Relaxed structures: I4/mmm Ba2SnO4(001) on F-43m AlAs(110)

4 cells of Ba2SnO4(001) on 3 of AlAs(110), with [1-10] along [001]; the film is strained by +2.6% and −3.3% in the plane and +0.6% along its normal. The learned potential PET-MAD placed the film on the substrate, for up to three pairs of terminations. DFT then relaxed up to 6 Å on each side of the interface, with the rest of the substrate held and the rest of the film rigid, and the same atoms of each slab alone.

The interface (27 Al, 27 As, 24 Ba, 48 O and 12 Sn atoms), relaxed in r2SCAN+rVV10:
138
Lattice="0 5.6672 0 -12.0219 0 0 0 0 50.4" pbc="T T F"
As -10.022 4.08 6.797
As -6.015 4.08 6.797
As -2.008 4.08 6.797
Al -8.018 5.238 7.476
Al -4.011 5.238 7.476
Al -0.003 5.238 7.476
Al -10.018 2.849 8.919
Al -6.01 2.849 8.919
Al -2.003 2.849 8.919
As -8.015 1.425 9.032
As -4.008 1.425 9.032
As -0.001 1.425 9.032
As -10.017 4.222 10.995
As -6.01 4.222 10.995
As -2.003 4.222 10.995
Al -12.02 5.653 11.035
Al -8.013 5.653 11.035
Al -4.006 5.653 11.035
As -8.015 1.417 13.018
As -4.007 1.417 13.018
As 0 1.417 13.018
Al -10.018 2.834 13.018
Al -6.011 2.834 13.018
Al -2.004 2.834 13.018
Al -8.015 0 15.021
Al -4.007 0 15.021
Al 0 0 15.021
As -10.018 4.25 15.021
As -6.011 4.25 15.021
As -2.004 4.25 15.021
As -8.015 1.417 17.025
As -4.007 1.417 17.025
As 0 1.417 17.025
Al -10.018 2.834 17.025
Al -6.011 2.834 17.025
Al -2.004 2.834 17.025
As -10.041 4.232 19.04
As -6.013 4.236 19.03
As -1.983 4.226 19.05
Al -8.032 5.645 18.996
Al -3.99 5.637 18.98
Al -0.004 0.03 19.089
As -3.976 1.451 20.947
As -8.044 1.443 20.982
Al -6.011 2.804 21.041
Al -10.088 2.841 21.086
Al -1.931 2.842 21.109
As -0.001 1.345 21.193
Al -3.982 5.217 22.388
Al -8.052 5.227 22.474
As -6.001 4.127 23.121
As -10.007 4.073 23.168
As -2.052 4.109 23.193
Al -0.022 5.548 23.288
O -0.019 0.41 24.931
Ba -0.519 2.694 25.951
Ba -4.011 5.511 26.107
Ba -6.805 2.733 26.193
O -4.039 2.652 26.159
Ba -9.665 5.591 26.165
O -9.717 2.686 26.259
O -6.777 5.602 26.265
O -2.182 1.274 27.922
O -2.214 4.172 27.911
Sn -3.744 2.699 28.118
O -11.352 4.176 28.07
O -11.345 1.265 28.154
Sn -9.791 2.722 28.233
O -8.285 4.138 28.332
O -5.257 4.133 28.293
Sn -0.788 5.547 28.331
Sn -6.776 5.558 28.284
O -8.286 1.307 28.379
O -5.245 1.282 28.363
Ba -0.782 2.712 30.142
Ba -6.747 2.72 30.163
O -3.54 2.719 30.186
Ba -3.798 5.535 30.15
Ba -9.756 5.551 30.173
O -9.962 2.747 30.278
O -0.87 5.529 30.335
O -6.763 5.529 30.36
O -6.776 2.711 32.809
O -0.765 2.711 32.809
O -9.782 5.545 32.809
O -3.771 5.545 32.809
Ba -9.781 2.713 32.927
Ba -3.77 2.713 32.927
Ba -6.776 5.546 32.927
Ba -0.765 5.546 32.927
O -11.283 1.296 34.885
O -8.278 1.296 34.887
O -5.272 1.296 34.885
O -2.268 1.296 34.887
Sn -6.776 2.712 34.886
Sn -0.765 2.712 34.886
O -11.284 4.129 34.887
O -8.278 4.13 34.885
O -5.273 4.129 34.887
O -2.267 4.13 34.885
Sn -9.781 5.545 34.886
Sn -3.77 5.545 34.886
Ba -9.781 2.713 36.845
Ba -3.77 2.713 36.845
Ba -6.775 5.547 36.845
Ba -0.764 5.547 36.845
O -6.776 2.712 36.965
O -0.765 2.712 36.965
O -9.782 5.546 36.965
O -3.771 5.546 36.965
O -9.78 2.715 39.475
O -3.769 2.715 39.475
O -6.774 5.548 39.475
O -0.763 5.548 39.475
Ba -6.779 2.713 39.595
Ba -0.768 2.713 39.595
Ba -9.785 5.546 39.595
Ba -3.774 5.546 39.595
O -11.284 1.295 41.547
O -8.279 1.296 41.546
O -5.273 1.295 41.547
O -2.268 1.296 41.546
Sn -9.783 2.712 41.549
Sn -3.772 2.712 41.549
O -11.284 4.13 41.546
O -8.278 4.129 41.547
O -5.273 4.13 41.546
O -2.267 4.129 41.547
Sn -6.777 5.546 41.549
Sn -0.766 5.546 41.549
Ba -6.771 2.713 43.502
Ba -0.76 2.713 43.502
Ba -9.777 5.547 43.502
Ba -3.765 5.547 43.502
O -9.781 2.713 43.593
O -3.77 2.713 43.593
O -6.775 5.546 43.593
O -0.764 5.546 43.593

The strained slab of I4/mmm Ba2SnO4(001) alone (24 Ba, 48 O and 12 Sn atoms), relaxed in r2SCAN+rVV10:
84
Lattice="0 5.6672 0 -12.0219 0 0 0 0 30.72" pbc="T T F"
O -9.785 2.697 6.647
O -3.774 2.697 6.647
O -6.78 5.531 6.647
O -0.769 5.531 6.647
Ba -6.78 2.698 6.754
Ba -0.769 2.698 6.754
Ba -9.785 5.532 6.754
Ba -3.774 5.532 6.754
O -11.288 1.281 8.695
O -8.283 1.281 8.695
O -5.277 1.281 8.695
O -2.272 1.281 8.695
Sn -9.785 2.698 8.692
Sn -3.774 2.698 8.692
O -11.288 4.114 8.695
O -8.283 4.114 8.695
O -5.277 4.114 8.695
O -2.272 4.114 8.695
Sn -6.78 5.531 8.692
Sn -0.769 5.531 8.692
Ba -6.78 2.698 10.655
Ba -0.769 2.698 10.655
Ba -9.786 5.532 10.655
Ba -3.775 5.532 10.655
O -9.785 2.698 10.767
O -3.774 2.698 10.767
O -6.78 5.531 10.767
O -0.769 5.531 10.767
O -6.78 2.697 13.284
O -0.769 2.697 13.284
O -9.786 5.53 13.284
O -3.775 5.53 13.284
Ba -9.785 2.698 13.403
Ba -3.774 2.698 13.403
Ba -6.78 5.532 13.403
Ba -0.769 5.532 13.403
O -11.287 1.281 15.361
O -8.283 1.281 15.363
O -5.276 1.281 15.361
O -2.272 1.281 15.363
Sn -6.78 2.697 15.362
Sn -0.769 2.697 15.362
O -11.288 4.114 15.363
O -8.282 4.115 15.361
O -5.277 4.114 15.363
O -2.271 4.115 15.361
Sn -9.785 5.531 15.362
Sn -3.774 5.531 15.362
Ba -9.785 2.698 17.32
Ba -3.774 2.698 17.32
Ba -6.779 5.532 17.32
Ba -0.768 5.532 17.32
O -6.78 2.697 17.44
O -0.769 2.697 17.44
O -9.786 5.531 17.44
O -3.775 5.531 17.44
O -9.784 2.7 19.951
O -3.773 2.7 19.951
O -6.778 5.534 19.951
O -0.767 5.534 19.951
Ba -6.783 2.698 20.071
Ba -0.772 2.698 20.071
Ba -9.789 5.532 20.071
Ba -3.778 5.532 20.071
O -11.288 1.281 22.023
O -8.283 1.282 22.022
O -5.277 1.281 22.023
O -2.272 1.282 22.022
Sn -9.787 2.697 22.025
Sn -3.776 2.697 22.025
O -11.288 4.115 22.022
O -8.282 4.114 22.023
O -5.277 4.115 22.022
O -2.271 4.114 22.023
Sn -6.781 5.531 22.025
Sn -0.77 5.531 22.025
Ba -6.775 2.699 23.977
Ba -0.764 2.699 23.977
Ba -9.78 5.532 23.977
Ba -3.769 5.532 23.977
O -9.785 2.698 24.069
O -3.774 2.698 24.069
O -6.779 5.532 24.069
O -0.768 5.532 24.069
